Relaxed surfaces of IrMo3Ta4 (Im-3m)

Miller indices refer to the conventional cell with roughly a = 6.4 Å. A slab's termination, or an adsorbate's site, needn't be the most stable one. Unless it was free, the lattice is the bulk crystal's, which may come from another functional.

A (110) slab (2 Ir, 6 Mo and 8 Ta atoms), relaxed in RPBE with the first 8 atoms held:
16
Lattice="5.6012 0 0 -1.8671 5.2809 0 0 0 21.7601" pbc="T T F"
Ta 2.801 0 6.265
Ta -0.934 2.64 6.265
Mo 1.867 2.64 6.271
Ir 0 0 6.373
Ta 0.934 1.32 8.487
Mo 3.734 1.32 8.487
Mo 0 3.961 8.487
Ta 2.801 3.961 8.487
Mo 0 0 10.786
Ta 2.801 0 10.787
Ta -0.934 2.64 10.787
Ir 1.867 2.64 10.79
Ta 0.912 1.29 13.006
Mo 3.745 1.313 13.015
Mo -0.011 3.968 13.015
Ta 2.822 3.991 13.006

A (110) slab (2 Ir, 6 Mo and 8 Ta atoms), relaxed in RPBE with the first 8 atoms held:
16
Lattice="5.6012 0 0 -1.8671 5.2809 0 0 0 21.7601" pbc="T T F"
Ta 0.912 1.29 6.267
Mo 3.744 1.313 6.258
Mo -0.01 3.968 6.258
Ta 2.822 3.99 6.267
Mo 0 0 8.487
Ta 2.801 0 8.487
Ta -0.934 2.64 8.487
Ir 1.867 2.64 8.487
Ta 0.936 1.323 10.805
Mo 3.725 1.327 10.77
Mo 0.01 3.954 10.77
Ta 2.798 3.957 10.805
Ir 0 0 12.901
Ta 2.801 0 13.005
Ta -0.934 2.64 13.005
Mo 1.867 2.64 13.007

A (110) slab with H added as an adsorbate (1 H, 4 Ir, 12 Mo and 16 Ta atoms), relaxed in RPBE with the first 16 atoms held:
33
Lattice="3.7342 5.2809 0 -7.4683 5.2809 0 0 0 21.7601" pbc="T T F"
Mo -3.734 2.64 6.271
Ta -0.934 2.64 6.265
Mo 1.867 2.64 6.271
Ta -4.668 5.281 6.265
Ta 0.934 5.281 6.265
Ta -2.801 7.921 6.265
Ir 0 0 6.373
Ir -1.867 5.281 6.373
Mo -1.867 1.32 8.487
Ta 0.934 1.32 8.487
Mo -5.601 3.961 8.487
Ta -2.801 3.961 8.487
Mo 0 3.961 8.487
Ta 2.801 3.961 8.487
Mo -3.734 6.601 8.487
Ta -0.934 6.601 8.487
Mo -0.004 0.003 10.787
Ir -3.735 2.641 10.793
Ta -0.932 2.638 10.786
Ta -4.673 5.283 10.784
Mo -1.867 5.281 10.792
Ta 0.936 5.28 10.786
Ir -5.592 7.915 10.795
Ta -2.805 7.926 10.784
Mo -1.855 1.312 13.025
Ta 0.91 1.289 13.022
Mo -5.635 3.985 13.002
Ta -2.774 3.98 13.016
Mo 0.015 3.95 13
Ta 2.822 3.994 13.022
Mo -3.75 6.612 13.008
Ta -0.943 6.57 13.016
H -2.487 5.72 14.146

A (110) slab with H added as an adsorbate (1 H, 4 Ir, 12 Mo and 16 Ta atoms), relaxed in RPBE with the first 16 atoms held:
33
Lattice="3.7342 5.2809 0 -7.4683 5.2809 0 0 0 21.7601" pbc="T T F"
Mo -1.857 1.313 6.258
Ta 0.912 1.29 6.267
Mo -5.611 3.968 6.258
Ta -2.78 3.99 6.267
Mo -0.01 3.968 6.258
Ta 2.822 3.99 6.267
Mo -3.724 6.594 6.258
Ta -0.955 6.571 6.267
Mo 0 0 8.487
Ir -3.734 2.64 8.487
Ta -0.934 2.64 8.487
Ir 1.867 2.64 8.487
Ta -4.668 5.281 8.487
Mo -1.867 5.281 8.487
Ta 0.934 5.281 8.487
Ta -2.801 7.921 8.487
Mo -1.886 1.334 10.766
Ta 0.936 1.323 10.805
Mo -5.594 3.956 10.768
Ta -2.804 3.958 10.806
Mo 0.006 3.956 10.78
Ta 2.799 3.958 10.805
Mo -3.742 6.607 10.762
Ta -0.932 6.605 10.806
Ir -7.464 5.278 12.902
Ir -1.897 5.302 12.902
Mo -3.733 2.64 13.008
Ta -0.959 2.636 13.031
Ta -4.68 5.299 13.008
Ta 0.929 5.307 13.031
Mo -5.593 7.915 13.007
Ta -2.821 7.927 13.008
H 0.602 3.535 14.13

A (110) slab with H added as an adsorbate (1 H, 4 Ir, 12 Mo and 16 Ta atoms), relaxed in RPBE with the first 16 atoms held:
33
Lattice="3.7342 5.2809 0 -7.4683 5.2809 0 0 0 21.7601" pbc="T T F"
Mo -3.734 2.64 6.271
Ta -0.934 2.64 6.265
Mo 1.867 2.64 6.271
Ta -4.668 5.281 6.265
Ta 0.934 5.281 6.265
Ta -2.801 7.921 6.265
Ir 0 0 6.373
Ir -1.867 5.281 6.373
Mo -1.867 1.32 8.487
Ta 0.934 1.32 8.487
Mo -5.601 3.961 8.487
Ta -2.801 3.961 8.487
Mo 0 3.961 8.487
Ta 2.801 3.961 8.487
Mo -3.734 6.601 8.487
Ta -0.934 6.601 8.487
Ta -0.936 2.646 10.784
Ir 1.868 2.641 10.789
Mo -7.466 5.282 10.788
Ta -4.664 5.279 10.793
Mo -1.868 5.279 10.79
Ta 0.934 5.282 10.787
Ta -2.796 7.918 10.776
Ir -0.005 7.917 10.791
Ta 0.902 1.308 12.999
Ta -2.757 3.973 13.004
Mo -0.011 3.969 13.027
Ta 2.821 3.999 13.004
Mo -3.696 6.602 13.038
Ta -0.953 6.569 13.021
Mo 1.874 6.591 13.021
Mo -1.871 9.232 13.044
H -5.144 5.604 14.054

A (110) slab with H added as an adsorbate (1 H, 4 Ir, 12 Mo and 16 Ta atoms), relaxed in RPBE with the first 16 atoms held:
33
Lattice="3.7342 5.2809 0 -7.4683 5.2809 0 0 0 21.7601" pbc="T T F"
Mo -1.857 1.313 6.258
Ta 0.912 1.29 6.267
Mo -5.611 3.968 6.258
Ta -2.78 3.99 6.267
Mo -0.01 3.968 6.258
Ta 2.822 3.99 6.267
Mo -3.724 6.594 6.258
Ta -0.955 6.571 6.267
Mo 0 0 8.487
Ir -3.734 2.64 8.487
Ta -0.934 2.64 8.487
Ir 1.867 2.64 8.487
Ta -4.668 5.281 8.487
Mo -1.867 5.281 8.487
Ta 0.934 5.281 8.487
Ta -2.801 7.921 8.487
Mo -1.859 1.315 10.778
Ta 0.941 1.331 10.792
Ta 2.793 3.95 10.792
Mo -5.609 3.966 10.778
Ta -2.803 3.957 10.803
Mo 0.008 3.955 10.772
Mo -3.742 6.607 10.772
Ta -0.931 6.605 10.803
Ir -1.867 5.281 12.902
Ir 0 0 12.971
Mo -3.734 2.64 13.003
Ta -0.935 2.645 13.011
Mo 1.867 2.64 12.995
Ta -4.663 5.281 13.011
Ta 0.929 5.281 13.011
Ta -2.799 7.917 13.011
H 0 0 14.613
